Relaxed crystal structures

Al4BiSb3 (I-42m), relaxed in r2SCAN:
{"group": "I-42m", "cell": {"a": 6.231, "c": 12.413}, "sites": [["Bi", "2a", 0, 0, 0], ["Sb", "2b", 0, 0, 0.5], ["Sb", "4d", 0, 0.5, 0.25], ["Al", "8i", 0.2545, 0.2545, 0.1267]]}

GaAl7Sb8 (P3m1), relaxed in r2SCAN:
{"group": "P3m1", "cell": {"a": 8.703, "c": 7.171}, "sites": [["Ga", "1a", 0, 0, 0], ["Al", "3d", 0.5001, 0.4999, -0.0002], ["Al", "1c", "2/3", "1/3", 0.4998], ["Al", "3d", 0.1665, 0.8335, 0.4994], ["Sb", "1a", 0, 0, 0.3724], ["Sb", "3d", 0.5, 0.5, 0.3736], ["Sb", "1c", "2/3", "1/3", 0.8735], ["Sb", "3d", 0.1662, 0.8338, 0.8736]]}

GaAl5Sb6 (P31m), relaxed in r2SCAN:
{"group": "P31m", "cell": {"a": 7.532, "c": 7.17}, "sites": [["Ga", "1a", 0, 0, 0], ["Al", "2b", "1/3", "2/3", 0], ["Al", "3c", 0.3329, 0, 0.4995], ["Sb", "1a", 0, 0, 0.3722], ["Sb", "2b", "1/3", "2/3", 0.3738], ["Sb", "3c", 0.3319, 0, 0.8737]]}

Cu2GaAlTe4 (Pmn21), relaxed in r2SCAN:
{"group": "Pmn2_1", "cell": {"a": 8.462, "b": 7.373, "c": 7.016}, "sites": [["Cu", "4b", 0.25, 0.3291, 0], ["Al", "2a", 0, 0.8382, -0.0059], ["Ga", "2a", 0, 0.161, 0.4949], ["Te", "4b", 0.2502, 0.3424, 0.3664], ["Te", "2a", 0, 0.8245, 0.3712], ["Te", "2a", 0, 0.1749, 0.873]]}

AlSb (P42/mnm), relaxed in r2SCAN:
{"group": "P4_2/mnm", "cell": {"a": 7.52, "c": 4.382}, "sites": [["Al", "4g", 0.3277, 0.6723, 0], ["Sb", "4f", 0.3142, 0.3142, 0]]}

AlSb (P63mc), relaxed in r2SCAN:
{"group": "P6_3mc", "cell": {"a": 4.36, "c": 14.307}, "sites": [["Al", "2a", 0, 0, 0], ["Al", "2b", "1/3", "2/3", 0.2496], ["Sb", "2a", 0, 0, 0.1867], ["Sb", "2b", "1/3", "2/3", 0.4373]]}

AlSb (P63mc), relaxed in r2SCAN:
{"group": "P6_3mc", "cell": {"a": 4.363, "c": 21.44}, "sites": [["Al", "2a", 0, 0, 0], ["Al", "2b", "1/3", "2/3", 0.1671], ["Al", "2b", "1/3", "2/3", 0.8334], ["Sb", "2a", 0, 0, 0.1253], ["Sb", "2b", "1/3", "2/3", 0.2917], ["Sb", "2b", "1/3", "2/3", 0.958]]}
